Relaxed structures from a DFT study of these cases:
- bulk polar (Pca21) HfO2; stress-free
- bulk fluorite-type NiSi2; stress-free
- a shorted capacitor of polar (Pca21) HfO2 (001) between Si-ended NiSi2(001) electrodes; 8 cation planes thick, fluorite-type NiSi2 strained to fit the film, abrupt single-domain model

They can include metastable forms, forms that only their symmetry keeps from distorting, and reference structures, such as a clean host or a free molecule. Many lattices were held, and may come from another functional. Learned potentials proposed many of the starting structures, and made any amorphous part.

A periodic stack of film and electrode (16 Hf, 6 Ni, 32 O and 16 Si atoms), relaxed in r2SCAN+rVV10 with its third lattice vector free:
70
Lattice="0 5.0118 0 -5.2214 0 0 2.5015 0.011 31.2274" pbc="T T T"
O -1.893 0.916 0.663
O -4.502 1.606 0.662
O -1.249 3.558 1.239
O -3.86 3.975 1.242
Hf 0.169 2.593 2.486
Hf -2.443 4.941 2.487
O -0.692 0.896 3.187
O -3.303 1.625 3.188
O -1.39 3.565 3.75
O -4.001 3.967 3.751
Hf -2.787 2.605 5.01
Hf -0.177 4.927 5.01
O -1.931 0.896 5.701
O -4.541 1.624 5.702
O -1.233 3.561 6.272
O -3.844 3.971 6.272
Hf 0.168 2.602 7.528
Hf -2.442 4.929 7.528
O -0.688 0.894 8.217
O -3.298 1.625 8.217
O -1.385 3.56 8.792
O -3.995 3.971 8.792
Hf -2.787 2.599 10.045
Hf -0.176 4.931 10.045
O -1.935 0.887 10.727
O 0.675 1.632 10.727
O -1.233 3.558 11.313
O -3.843 3.973 11.313
Hf 0.178 2.61 12.563
Hf -2.433 4.921 12.563
O -0.662 0.877 13.218
O -3.273 1.641 13.218
O -1.365 3.551 13.837
O -3.976 3.98 13.837
Hf -2.789 2.574 15.06
Hf -0.178 4.957 15.06
O -1.948 0.853 15.694
O 0.662 1.666 15.695
O -1.247 3.534 16.388
O -3.858 3.998 16.387
Hf 0.238 2.717 17.608
Hf -2.373 4.815 17.605
O -0.872 1.092 18.16
O -3.478 1.433 18.158
Si -1.041 3.739 19.848
Si 1.573 3.803 19.847
Si -3.576 1.248 19.887
Si -0.96 1.281 19.888
Ni 0.259 0.007 21.264
Ni -2.349 2.516 21.262
Si 1.575 1.262 22.746
Si -1.048 3.767 22.731
Si 1.563 3.77 22.725
Si -1.035 1.264 22.751
Ni -2.351 0.012 24.167
Ni 0.268 2.513 24.168
Si -1.026 1.279 25.641
Si -1.055 3.779 25.592
Si 1.552 3.757 25.611
Si 1.586 1.245 25.652
Ni -2.346 2.547 27.053
Ni 0.248 4.993 27.052
Si 1.123 3.337 28.33
Si -1.506 4.226 28.344
Si 1.915 0.946 28.438
Si -0.667 1.594 28.445
O 1.159 3.603 29.985
O -1.452 3.957 29.995
Hf -0.284 2.638 31.214
Hf 2.324 4.92 31.216
